Relaxed structures: La2SbSe

In La2SbSe, every Se atom was replaced by S or Te. Each began in the structure of La2SbSe, and the atoms and the lattice relaxed within its symmetry.

La2SbS (Imma), relaxed in PBEsol (VASP):
{"group": "Imma", "cell": {"a": 8.707, "b": 12.308, "c": 8.697}, "sites": [["La", "4e", 0, 0.25, 0.5164], ["La", "4e", 0, 0.25, 0.9853], ["La", "8g", 0.25, 0.0075, 0.75], ["S", "4a", 0, 0, 0], ["S", "4d", 0.25, 0.25, 0.75], ["Sb", "4b", 0, 0, 0.5], ["Sb", "4c", 0.25, 0.25, 0.25]]}

La2SbTe (Imma), relaxed in PBEsol (VASP):
{"group": "Imma", "cell": {"a": 9.086, "b": 12.849, "c": 9.079}, "sites": [["La", "4e", 0, 0.25, 0.5041], ["La", "4e", 0, 0.25, 0.9952], ["La", "8g", 0.25, 0.0023, 0.75], ["Sb", "4b", 0, 0, 0.5], ["Sb", "4d", 0.25, 0.25, 0.75], ["Te", "4a", 0, 0, 0], ["Te", "4c", 0.25, 0.25, 0.25]]}

La2SbS (Imma), held on the lattice of La2SbSe, relaxed in r2SCAN (VASP):
{"group": "Imma", "cell": {"a": 8.982, "b": 12.69, "c": 8.957}, "sites": [["La", "4e", 0, 0.25, 0.5141], ["La", "4e", 0, 0.25, 0.9885], ["La", "8g", 0.25, 0.0061, 0.75], ["S", "4a", 0, 0, 0], ["S", "4d", 0.25, 0.25, 0.75], ["Sb", "4b", 0, 0, 0.5], ["Sb", "4c", 0.25, 0.25, 0.25]]}

La2SbS (Imma), held on the lattice of La2SbSe, relaxed in PBEsol (VASP):
{"group": "Imma", "cell": {"a": 8.849, "b": 12.5, "c": 8.824}, "sites": [["La", "4e", 0, 0.25, 0.5158], ["La", "4e", 0, 0.25, 0.9862], ["La", "8g", 0.25, 0.0071, 0.75], ["S", "4a", 0, 0, 0], ["S", "4d", 0.25, 0.25, 0.75], ["Sb", "4b", 0, 0, 0.5], ["Sb", "4c", 0.25, 0.25, 0.25]]}
